Relaxed structures: Pbca HfO2(010) on Fm-3m Cs2SnCl6(100)

2 cells of HfO2(010) on 1 of Cs2SnCl6(100), with [101] along [011]; the film is strained by +2.1% and −1.3% in the plane and −0.1% along its normal. The learned potential PET-MAD placed the film on the substrate, for up to three pairs of terminations. DFT then relaxed up to 6 Å on each side of the interface, with the rest of the substrate held and the rest of the film rigid, and the same atoms of each slab alone.

The interface (24 Cl, 8 Cs, 32 Hf, 64 O and 4 Sn atoms), relaxed in r2SCAN+rVV10:
132
Lattice="7.2744 0 0 0 7.2744 0 0 0 56" pbc="T T F"
Cl 3.633 3.631 7.243
Cs 3.63 7.272 7.438
Cl 1.907 1.899 9.725
Cl 5.361 1.898 9.721
Sn 3.636 3.632 9.709
Cl 1.911 5.366 9.725
Cl 5.363 5.363 9.718
Cl 3.64 3.636 12.162
Cs 0.003 3.636 12.301
Cs 3.639 7.272 12.359
Cl 7.272 7.273 12.467
Sn 0 0 14.923
Cl 1.734 1.734 14.923
Cl 5.541 1.734 14.923
Cl 1.734 5.541 14.923
Cl 5.541 5.541 14.923
Cl 0 0 17.375
Cs 3.637 0 17.495
Cs 0 3.637 17.495
Cl 3.637 3.637 17.615
Cl 1.904 1.904 20.067
Cl 5.371 1.904 20.067
Sn 3.637 3.637 20.067
Cl 1.904 5.371 20.067
Cl 5.371 5.371 20.067
Cl 3.634 3.636 22.526
Cs 0.003 3.627 22.63
Cs 3.621 7.254 22.653
Cl 0.013 7.22 22.777
Cl 5.499 1.69 25.128
Sn 7.254 0.008 25.232
Cl 1.733 1.682 25.221
Cl 1.71 5.596 25.336
Cl 5.5 5.601 25.265
Cs 7.173 3.547 27.267
Cl 7.049 0.169 27.912
O 2.768 0.837 29.417
O 5.081 2.244 29.504
O 1.707 5.566 29.576
O 6.408 4.642 29.692
Hf 1.225 0.05 30.323
Hf 4.409 0.635 30.495
Hf 4.86 3.811 30.65
Hf 0.794 4.21 30.7
O 6.477 0.278 31.325
O 0.895 2.201 31.332
O 2.862 3.889 31.433
O 4.524 5.877 31.373
O 2.734 0.293 31.876
O 4.556 2.104 31.971
O 0.903 5.801 31.978
O 6.391 3.908 32.068
Hf 6.561 1.941 32.8
Hf 2.592 2.24 32.807
Hf 2.903 5.639 32.798
Hf 6.227 5.949 32.796
O 0.952 1.224 33.747
O 1.839 3.947 33.739
O 5.505 0.326 33.753
O 4.573 4.895 33.757
O 2.758 6.69 34.541
O 3.646 2.126 34.556
O 6.381 2.999 34.575
O 0.016 5.771 34.555
Hf 1.048 0.163 35.493
Hf 4.427 0.427 35.494
Hf 4.685 3.8 35.493
Hf 0.789 4.064 35.494
O 6.358 0.36 36.407
O 0.986 2.097 36.407
O 2.721 3.998 36.407
O 4.623 5.734 36.407
O 2.711 0.35 36.872
O 4.614 2.088 36.873
O 6.348 3.987 36.872
O 0.976 5.726 36.873
Hf 6.546 2.023 37.785
Hf 2.651 2.282 37.787
Hf 2.909 5.661 37.785
Hf 6.288 5.92 37.787
O 0.031 0.32 38.732
O 0.942 3.046 38.728
O 3.668 3.957 38.732
O 4.579 6.683 38.728
O 2.759 1.225 39.528
O 5.485 2.138 39.525
O 6.397 4.862 39.528
O 1.847 5.775 39.525
Hf 1.092 0.205 40.471
Hf 4.471 0.467 40.469
Hf 4.729 3.842 40.471
Hf 0.834 4.104 40.469
O 6.433 0.267 41.384
O 0.893 2.17 41.384
O 2.796 3.905 41.384
O 4.53 5.807 41.384
O 2.806 0.28 41.85
O 4.542 2.181 41.85
O 6.443 3.917 41.85
O 0.904 5.818 41.85
Hf 6.505 1.984 42.764
Hf 2.608 2.243 42.762
Hf 2.867 5.621 42.764
Hf 6.245 5.88 42.762
O 5.477 0.316 43.707
O 0.94 1.217 43.708
O 1.84 3.954 43.707
O 4.577 4.854 43.708
O 3.691 2.146 44.511
O 6.407 3.066 44.512
O 0.053 5.783 44.511
O 2.77 6.703 44.512
Hf 1.097 0.146 45.46
Hf 4.408 0.472 45.461
Hf 4.734 3.784 45.46
Hf 0.771 4.109 45.461
O 6.362 0.301 46.29
O 0.926 2.101 46.289
O 2.725 3.938 46.29
O 4.564 5.738 46.289
O 2.716 0.408 46.915
O 4.67 2.093 46.916
O 6.354 4.045 46.915
O 1.032 5.73 46.916
Hf 6.699 1.959 47.711
Hf 2.584 2.438 47.713
Hf 3.062 5.596 47.711
Hf 6.221 6.075 47.713
O 6.983 0.301 48.745
O 0.923 2.728 48.741
O 3.346 3.939 48.745
O 4.56 6.365 48.741

The strained slab of Pbca HfO2(010) alone (32 Hf and 64 O atoms), relaxed in r2SCAN+rVV10:
96
Lattice="7.2744 0 0 0 7.2744 0 0 0 33.6" pbc="T T F"
O 2.732 0.943 7.218
O 5.208 2.103 7.218
O 6.369 4.58 7.218
O 1.571 5.74 7.218
Hf 1.234 0.126 8.217
Hf 4.392 0.605 8.217
Hf 4.871 3.763 8.217
Hf 0.755 4.242 8.217
O 6.484 0.261 9.031
O 0.889 2.219 9.031
O 2.847 3.898 9.031
O 4.527 5.856 9.031
O 2.739 0.269 9.646
O 4.535 2.11 9.646
O 6.376 3.906 9.646
O 0.897 5.747 9.646
Hf 6.544 1.957 10.471
Hf 2.585 2.277 10.471
Hf 2.906 5.594 10.471
Hf 6.222 5.915 10.471
O 5.5 0.313 11.423
O 0.942 1.233 11.422
O 1.863 3.95 11.423
O 4.579 4.871 11.422
O 3.648 2.12 12.227
O 6.386 3.019 12.227
O 0.011 5.757 12.227
O 2.749 6.657 12.227
Hf 1.044 0.155 13.165
Hf 4.423 0.418 13.166
Hf 4.681 3.792 13.165
Hf 0.786 4.055 13.166
O 6.355 0.352 14.079
O 0.983 2.089 14.079
O 2.717 3.989 14.079
O 4.62 5.726 14.079
O 2.708 0.342 14.544
O 4.61 2.08 14.545
O 6.345 3.979 14.544
O 0.973 5.717 14.545
Hf 6.543 2.015 15.457
Hf 2.647 2.274 15.46
Hf 2.905 5.652 15.457
Hf 6.284 5.911 15.46
O 0.027 0.311 16.404
O 0.938 3.037 16.4
O 3.665 3.948 16.404
O 4.575 6.674 16.4
O 2.756 1.216 17.2
O 5.481 2.129 17.197
O 6.393 4.853 17.2
O 1.844 5.766 17.197
Hf 1.088 0.196 18.143
Hf 4.467 0.458 18.141
Hf 4.725 3.833 18.143
Hf 0.83 4.096 18.141
O 6.43 0.259 19.056
O 0.889 2.162 19.056
O 2.792 3.896 19.056
O 4.526 5.799 19.056
O 2.803 0.271 19.522
O 4.538 2.172 19.522
O 6.44 3.908 19.522
O 0.901 5.809 19.522
Hf 6.501 1.975 20.436
Hf 2.604 2.234 20.434
Hf 2.864 5.612 20.436
Hf 6.242 5.871 20.434
O 5.473 0.308 21.379
O 0.937 1.208 21.38
O 1.836 3.945 21.379
O 4.574 4.845 21.38
O 3.687 2.137 22.183
O 6.404 3.058 22.184
O 0.05 5.774 22.183
O 2.766 6.695 22.184
Hf 1.093 0.138 23.132
Hf 4.404 0.464 23.133
Hf 4.731 3.775 23.132
Hf 0.767 4.101 23.133
O 6.358 0.292 23.962
O 0.923 2.092 23.961
O 2.721 3.929 23.962
O 4.56 5.729 23.961
O 2.713 0.399 24.587
O 4.666 2.084 24.588
O 6.35 4.037 24.587
O 1.029 5.721 24.588
Hf 6.695 1.951 25.383
Hf 2.58 2.429 25.385
Hf 3.058 5.588 25.383
Hf 6.217 6.066 25.385
O 6.98 0.293 26.417
O 0.92 2.719 26.413
O 3.342 3.93 26.417
O 4.557 6.356 26.413
